Relaxed structures: Pnma Ca2GeO4(100) on Fm-3m Rb2SnCl6(110)

2 cells of Ca2GeO4(100) on 1 of Rb2SnCl6(110), with [010] along [1-10]; the film is strained by +4.7% and −4.3% in the plane and +0.1% along its normal. The learned potential PET-MAD placed the film on the substrate, for up to three pairs of terminations. DFT then relaxed up to 6 Å on each side of the interface, with the rest of the substrate held and the rest of the film rigid, and the same atoms of each slab alone.

The interface (32 Ca, 36 Cl, 16 Ge, 64 O, 12 Rb and 6 Sn atoms), relaxed in r2SCAN+rVV10:
166
Lattice="7.087 0 0 0 10.0226 0 0 0 57.6" pbc="T T F"
Cl 1.761 5.017 7.051
Cl 5.324 5.009 7.058
Sn 3.54 5.011 8.681
Cl 3.537 2.56 8.755
Cl 3.547 7.46 8.758
Rb 7.086 2.684 8.895
Rb 0.001 7.34 8.903
Cl 5.377 0.004 10.543
Cl 1.848 5.013 10.492
Cl 5.234 5.009 10.493
Cl 1.707 10.02 10.541
Sn 0 0.001 12.299
Cl 0.003 2.447 12.312
Rb 3.545 2.523 12.289
Rb 3.543 7.499 12.289
Cl 7.081 7.579 12.311
Cl 1.728 0 14.022
Cl 5.359 0 14.022
Cl 1.816 5.011 14.11
Cl 5.271 5.011 14.11
Rb 0 2.506 15.838
Cl 3.543 2.568 15.838
Sn 3.543 5.011 15.838
Rb 0 7.517 15.838
Cl 3.543 7.455 15.838
Cl 1.816 5.011 17.565
Cl 5.271 5.011 17.565
Cl 1.728 0 17.654
Cl 5.359 0 17.654
Sn 0 0 19.381
Cl 0 2.443 19.381
Rb 3.543 2.506 19.381
Rb 3.543 7.517 19.381
Cl 0 7.579 19.381
Cl 1.728 0 21.109
Cl 5.359 0 21.109
Cl 1.816 5.011 21.197
Cl 5.271 5.011 21.197
Rb 0 2.551 22.863
Sn 3.544 5.038 22.948
Rb 0 7.469 22.856
Cl 3.544 7.464 22.875
Cl 3.543 2.607 22.975
Cl 1.723 9.953 24.58
Cl 5.366 9.954 24.581
Cl 1.827 5.077 24.694
Cl 5.261 5.076 24.693
Sn 0.002 0.011 26.247
Cl 0.003 2.52 26.309
Cl 0.002 7.519 26.465
Rb 3.546 2.861 26.988
Rb 3.547 7.638 26.964
Cl 1.705 0.114 27.964
Cl 5.388 0.114 27.965
Ca 0.004 2.064 29.268
Ca 0.004 7 29.326
O 2.078 2.828 29.627
O 5.017 2.829 29.627
O 2.091 7.59 29.65
O 5.004 7.59 29.651
Ge 3.547 2.15 30.352
O 3.547 0.427 30.478
Ge 3.547 7.055 30.48
O 3.547 5.382 30.842
O 0.004 0.656 30.937
O 0.004 5.547 30.944
Ca 1.823 9.295 31.399
Ca 5.272 9.295 31.398
Ca 1.814 4.208 31.566
Ca 5.28 4.209 31.565
O 3.547 2.784 32.021
O 3.547 7.947 32.029
O 0.004 8.085 32.325
O 0.004 3.059 32.508
Ge 0.005 1.328 32.596
Ge 0.005 6.363 32.556
O 1.422 0.604 33.345
O 5.672 0.607 33.344
O 1.407 5.678 33.37
O 5.688 5.681 33.369
Ca 3.547 1.59 33.945
Ca 3.547 6.649 33.917
Ca 7.085 4.118 34.622
Ca 7.085 9.129 34.622
O 2.125 3.112 35.243
O 4.963 3.132 35.239
O 2.125 8.123 35.243
O 4.963 8.144 35.239
Ge 3.543 3.832 36.022
Ge 3.543 8.843 36.022
O 3.558 0.554 36.086
O 3.558 5.565 36.086
O 0.006 0.259 36.585
O 0.006 5.271 36.585
Ca 1.772 1.687 37.123
Ca 5.316 1.689 37.121
Ca 1.772 6.699 37.123
Ca 5.316 6.7 37.121
O 3.537 3.116 37.656
O 3.537 8.127 37.656
O 7.072 2.822 38.16
Ge 0 4.556 38.22
O 7.072 7.833 38.16
Ge 0 9.567 38.22
O 5.667 0.244 39.004
O 1.421 0.264 38.997
O 1.421 5.275 38.997
O 5.667 5.256 39.004
Ca 3.549 4.266 39.62
Ca 3.549 9.277 39.62
Ca 0.005 1.761 40.307
Ca 0.005 6.772 40.307
O 2.125 2.749 40.921
O 4.963 2.767 40.926
O 2.125 7.76 40.921
O 4.963 7.779 40.926
Ge 3.544 2.049 41.705
Ge 3.544 7.06 41.705
O 3.528 0.315 41.767
O 3.528 5.326 41.767
O 7.08 0.61 42.269
O 7.08 5.621 42.269
Ca 1.773 4.192 42.804
Ca 5.317 4.191 42.803
Ca 1.773 9.204 42.804
Ca 5.317 9.202 42.803
O 3.55 2.764 43.34
O 3.55 7.775 43.34
O 0.017 3.058 43.84
O 0.017 8.069 43.84
Ge 7.085 1.325 43.904
Ge 7.085 6.336 43.904
O 1.419 0.625 44.685
O 5.667 0.603 44.682
O 1.419 5.636 44.685
O 5.667 5.615 44.682
Ca 3.538 1.612 45.303
Ca 3.538 6.624 45.303
Ca 0.006 4.136 46.003
Ca 0.006 9.147 46.003
O 2.138 3.146 46.55
O 2.138 8.157 46.55
O 4.96 3.143 46.55
O 4.96 8.154 46.55
Ge 3.55 3.847 47.323
Ge 3.55 8.858 47.323
O 3.547 0.56 47.491
O 3.547 5.571 47.491
O 0.005 0.349 47.917
O 0.005 5.361 47.917
Ca 1.714 1.75 48.426
Ca 5.385 1.75 48.424
Ca 1.714 6.761 48.426
Ca 5.385 6.762 48.424
O 3.549 3.082 48.96
O 3.549 8.093 48.96
O 0.007 2.927 49.315
O 0.007 7.938 49.315
Ge 0.005 4.631 49.569
Ge 0.005 9.643 49.569
O 1.521 0.225 50.245
O 5.576 0.224 50.245
O 1.521 5.236 50.245
O 5.576 5.236 50.245
Ca 3.549 4.513 50.551
Ca 3.549 9.524 50.551

The strained slab of Pnma Ca2GeO4(100) alone (32 Ca, 16 Ge and 64 O atoms), relaxed in r2SCAN+rVV10:
112
Lattice="7.087 0 0 0 10.0226 0 0 0 34.56" pbc="T T F"
Ca 0.004 2.01 6.702
Ca 0.004 7.021 6.702
O 2.035 2.72 6.992
O 5.059 2.721 6.992
O 2.035 7.732 6.992
O 5.059 7.733 6.992
Ge 3.547 2.114 7.679
Ge 3.547 7.125 7.679
O 3.547 0.41 7.931
O 3.547 5.421 7.93
O 0.004 0.567 8.275
O 0.004 5.578 8.275
Ca 1.84 4.248 8.816
Ca 5.254 4.249 8.815
Ca 1.84 9.259 8.816
Ca 5.254 9.26 8.816
O 3.547 2.848 9.328
O 3.547 7.859 9.328
O 0.003 3.059 9.739
O 0.003 8.07 9.74
Ge 0.004 1.334 9.912
Ge 0.004 6.345 9.912
O 1.415 0.631 10.691
O 5.679 0.634 10.69
O 1.415 5.643 10.691
O 5.679 5.646 10.69
Ca 3.546 1.623 11.243
Ca 3.546 6.634 11.243
Ca 7.083 4.111 11.939
Ca 7.083 9.122 11.939
O 2.124 3.105 12.56
O 4.962 3.126 12.556
O 2.124 8.117 12.56
O 4.962 8.137 12.556
Ge 3.542 3.825 13.34
Ge 3.542 8.836 13.34
O 3.557 0.547 13.403
O 3.557 5.559 13.403
O 0.005 0.252 13.902
O 0.005 5.264 13.902
Ca 1.771 1.681 14.441
Ca 5.315 1.682 14.438
Ca 1.771 6.692 14.441
Ca 5.315 6.694 14.438
O 3.536 3.109 14.973
O 3.536 8.12 14.973
O 7.071 2.815 15.477
Ge 7.086 4.549 15.538
O 7.071 7.827 15.477
Ge 7.086 9.56 15.538
O 5.666 0.238 16.322
O 1.42 0.257 16.314
O 5.666 5.249 16.322
O 1.42 5.269 16.314
Ca 3.548 4.259 16.937
Ca 3.548 9.271 16.937
Ca 0.004 1.754 17.624
Ca 0.004 6.766 17.624
O 2.124 2.742 18.238
O 4.962 2.76 18.244
O 2.124 7.753 18.238
O 4.962 7.772 18.244
Ge 3.543 2.042 19.022
Ge 3.543 7.053 19.022
O 3.526 0.308 19.084
O 3.526 5.319 19.084
O 7.079 0.603 19.586
O 7.079 5.614 19.586
Ca 1.772 4.185 20.122
Ca 5.316 4.184 20.121
Ca 1.772 9.197 20.122
Ca 5.316 9.195 20.121
O 3.549 2.757 20.657
O 3.549 7.768 20.657
Ge 7.084 1.318 21.221
O 0.015 3.051 21.158
Ge 7.084 6.329 21.221
O 0.015 8.063 21.158
O 1.417 0.618 22.002
O 5.666 0.597 22
O 1.417 5.629 22.002
O 5.666 5.608 22
Ca 3.537 1.606 22.621
Ca 3.537 6.617 22.621
Ca 0.004 4.129 23.32
Ca 0.004 9.14 23.32
O 2.137 3.139 23.867
O 4.959 3.136 23.868
O 4.959 8.147 23.868
O 2.137 8.15 23.867
Ge 3.549 3.84 24.64
Ge 3.549 8.851 24.64
O 3.546 0.553 24.809
O 3.546 5.564 24.809
O 0.004 0.343 25.234
O 0.004 5.354 25.234
Ca 1.712 1.743 25.744
Ca 5.384 1.744 25.742
Ca 1.712 6.754 25.744
Ca 5.384 6.755 25.742
O 3.548 3.075 26.277
O 3.548 8.086 26.277
O 0.006 2.92 26.632
O 0.006 7.931 26.632
Ge 0.004 4.625 26.886
Ge 0.004 9.636 26.886
O 1.52 0.218 27.562
O 5.575 0.218 27.562
O 1.52 5.23 27.562
O 5.575 5.229 27.562
Ca 3.548 4.506 27.868
Ca 3.548 9.517 27.868
